Relaxed surfaces of CaZrPd2 (Fm-3m)

Miller indices refer to the conventional cell with roughly a = 6.8 Å. A slab's termination, or an adsorbate's site, needn't be the most stable one. Unless it was free, the lattice is the bulk crystal's, which may come from another functional.

A (110) slab (7 Ca, 14 Pd and 7 Zr atoms), relaxed in r2SCAN:
28
Lattice="4.8028 0 0 0 6.7922 0 0 0 29.4284" pbc="T T F"
Ca 0 0 6.976
Pd 2.401 1.884 7.72
Pd 2.401 4.908 7.72
Zr 0 3.396 7.751
Zr 2.401 0 9.696
Pd 0 1.518 9.669
Pd 0 5.274 9.669
Ca 2.401 3.396 10.098
Ca 0 0 12.202
Pd 2.401 1.662 12.394
Zr 0 3.396 12.375
Pd 2.401 5.131 12.394
Zr 2.401 0 14.714
Pd 0 1.648 14.714
Ca 2.401 3.396 14.714
Pd 0 5.144 14.714
Pd 2.401 1.662 17.034
Pd 2.401 5.131 17.034
Zr 0 3.396 17.054
Ca 0 0 17.226
Ca 2.401 3.396 19.33
Zr 2.401 0 19.732
Pd 0 1.518 19.759
Pd 0 5.274 19.759
Pd 2.401 1.884 21.709
Zr 0 3.396 21.677
Pd 2.401 4.908 21.709
Ca 0 0 22.453

A (331) slab (7 Ca, 14 Pd and 7 Zr atoms), relaxed in r2SCAN with the first 10 atoms held:
28
Lattice="4.8028 0 0 2.4014 10.4675 0 0 0 25.5381" pbc="T T F"
Zr 2.401 0.551 11.016
Pd 2.401 9.366 11.406
Ca 4.803 7.713 11.795
Pd 2.401 6.06 12.185
Zr 4.803 4.407 12.574
Pd 2.401 2.755 12.964
Ca 4.803 1.102 13.353
Pd 4.803 9.917 13.743
Zr 2.401 8.264 14.133
Pd 4.803 6.611 14.522
Pd 2.401 4.87 7.874
Zr 4.803 3.472 8.219
Ca 2.401 10.437 8.285
Pd 2.401 1.885 8.56
Pd 4.803 8.809 9.302
Pd 4.803 5.792 9.492
Zr 2.401 7.173 9.516
Ca 2.401 3.92 10.399
Pd 4.803 2.002 10.515
Ca 2.401 4.878 14.772
Pd 4.803 3.155 15.466
Zr 2.401 1.622 15.641
Pd 4.803 0.052 15.889
Pd 2.401 6.901 16.594
Ca 4.803 8.843 16.821
Zr 4.803 5.359 16.991
Pd 2.401 3.801 17.331
Ca 4.803 2.02 18.193

A (331) slab (14 Ca, 28 Pd and 14 Zr atoms), relaxed in r2SCAN with the first 22 atoms held:
56
Lattice="4.8028 0 0 0 20.935 0 0 0 25.9277" pbc="T T F"
Pd 2.401 6.06 11.016
Pd 0 16.528 11.016
Zr 0 4.407 11.406
Zr 2.401 14.875 11.406
Pd 2.401 2.755 11.795
Pd 0 13.222 11.795
Ca 0 1.102 12.185
Ca 2.401 11.569 12.185
Pd 0 9.917 12.574
Pd 2.401 20.384 12.574
Zr 2.401 8.264 12.964
Zr 0 18.731 12.964
Pd 0 6.611 13.353
Pd 2.401 17.079 13.353
Ca 2.401 4.958 13.743
Ca 0 15.426 13.743
Pd 0 3.306 14.133
Pd 2.401 13.773 14.133
Zr 2.401 1.653 14.522
Zr 0 12.12 14.522
Pd 0 0 14.912
Pd 2.401 10.467 14.912
Ca 0 0.196 7.34
Pd 0 8.758 8.244
Pd 2.401 19.344 8.21
Zr 0 17.794 8.543
Zr 2.401 7.345 8.613
Ca 2.401 3.849 8.714
Ca 0 14.333 8.723
Pd 2.401 16.247 8.947
Pd 0 5.77 8.974
Pd 0 2.156 9.647
Pd 2.401 12.693 9.696
Pd 2.401 9.682 9.839
Zr 2.401 0.595 9.893
Zr 0 11.056 9.905
Pd 0 19.995 10.068
Ca 0 7.825 10.781
Ca 2.401 18.266 10.765
Ca 0 8.703 15.147
Ca 2.401 19.196 15.163
Pd 0 17.468 15.86
Zr 0 5.471 16.022
Zr 2.401 15.933 16.035
Pd 2.401 6.845 16.088
Pd 2.401 3.835 16.231
Pd 0 14.371 16.28
Pd 2.401 0.28 16.98
Pd 0 10.757 16.953
Ca 0 2.195 17.204
Ca 2.401 12.678 17.214
Zr 2.401 9.183 17.314
Zr 0 19.668 17.384
Pd 0 7.769 17.683
Pd 2.401 18.118 17.718
Ca 0 16.331 18.588

A (221) slab (10 Ca, 20 Pd and 10 Zr atoms), relaxed in r2SCAN with the first 14 atoms held:
40
Lattice="4.8028 0 0 0 14.4084 0 0 0 26.3403" pbc="T T F"
Zr 2.401 0.8 11.472
Ca 0 8.005 11.472
Pd 2.401 6.404 12.038
Pd 0 13.608 12.038
Zr 0 4.803 12.604
Ca 2.401 12.007 12.604
Pd 2.401 3.202 13.17
Pd 0 10.406 13.17
Ca 0 1.601 13.736
Zr 2.401 8.805 13.736
Pd 2.401 0 14.302
Pd 0 7.204 14.302
Ca 2.401 5.603 14.868
Zr 0 12.808 14.868
Pd 2.401 4.766 7.875
Ca 2.401 10.58 7.879
Zr 0 3.423 8.403
Ca 0 14.297 8.838
Pd 2.401 1.875 8.89
Pd 0 8.884 8.857
Zr 2.401 7.261 9.203
Pd 0 5.865 9.428
Pd 2.401 12.733 9.969
Zr 0 11.181 10.386
Ca 2.401 4.104 10.496
Pd 2.401 9.648 10.718
Pd 0 2.182 10.82
Pd 2.401 11.426 15.52
Pd 0 3.96 15.623
Ca 0 9.504 15.844
Zr 2.401 2.427 15.954
Pd 0 0.875 16.372
Pd 2.401 7.743 16.912
Zr 0 6.347 17.137
Pd 2.401 4.724 17.483
Pd 0 11.733 17.451
Ca 2.401 13.72 17.503
Zr 2.401 10.185 17.937
Ca 0 3.028 18.461
Pd 0 8.842 18.465

A (221) slab (10 Ca, 20 Pd and 10 Zr atoms), relaxed in r2SCAN with the first 16 atoms held:
40
Lattice="4.8028 0 0 0 14.4084 0 0 0 26.9064" pbc="T T F"
Zr 2.401 0.8 11.472
Ca 0 8.005 11.472
Pd 2.401 6.404 12.038
Pd 0 13.608 12.038
Zr 0 4.803 12.604
Ca 2.401 12.007 12.604
Pd 2.401 3.202 13.17
Pd 0 10.406 13.17
Ca 0 1.601 13.736
Zr 2.401 8.805 13.736
Pd 2.401 0 14.302
Pd 0 7.204 14.302
Ca 2.401 5.603 14.868
Zr 0 12.808 14.868
Pd 0 4.002 15.434
Pd 2.401 11.207 15.434
Pd 2.401 4.781 7.872
Zr 0 3.437 8.387
Pd 2.401 1.893 8.894
Pd 0 8.783 8.897
Ca 0 14.336 8.854
Zr 2.401 7.293 9.196
Pd 0 5.867 9.391
Pd 2.401 12.803 10.017
Pd 2.401 9.784 10.424
Zr 0 11.172 10.411
Ca 2.401 4.123 10.487
Pd 0 2.221 10.834
Zr 2.401 2.422 15.942
Ca 0 9.499 15.869
Pd 0 0.877 16.365
Pd 2.401 7.847 16.736
Zr 0 6.333 17.095
Pd 2.401 4.779 17.513
Pd 0 11.702 17.458
Ca 2.401 13.685 17.452
Zr 2.401 10.204 18.018
Ca 0 3.112 18.434
Pd 0 8.688 18.531
Ca 2.401 6.982 19.574

A (111) slab (4 Ca, 8 Pd and 4 Zr atoms), relaxed in r2SCAN with the first 6 atoms held:
16
Lattice="4.8028 0 0 -2.4014 4.1594 0 0 0 29.7256" pbc="T T F"
Zr 2.401 1.386 12.412
Pd 0 0 13.392
Ca 0 2.773 14.373
Pd 2.401 1.386 15.353
Zr 0 0 16.333
Pd 0 2.773 17.314
Pd 0 0 7.826
Zr 0 2.773 8.556
Pd 2.401 1.386 9.086
Ca 0 0 10.49
Pd 0 2.773 11.46
Ca 2.401 1.386 18.279
Pd 0 0 19.549
Zr 0 2.773 20.243
Pd 2.401 1.386 21.065
Ca 0 0 22.464
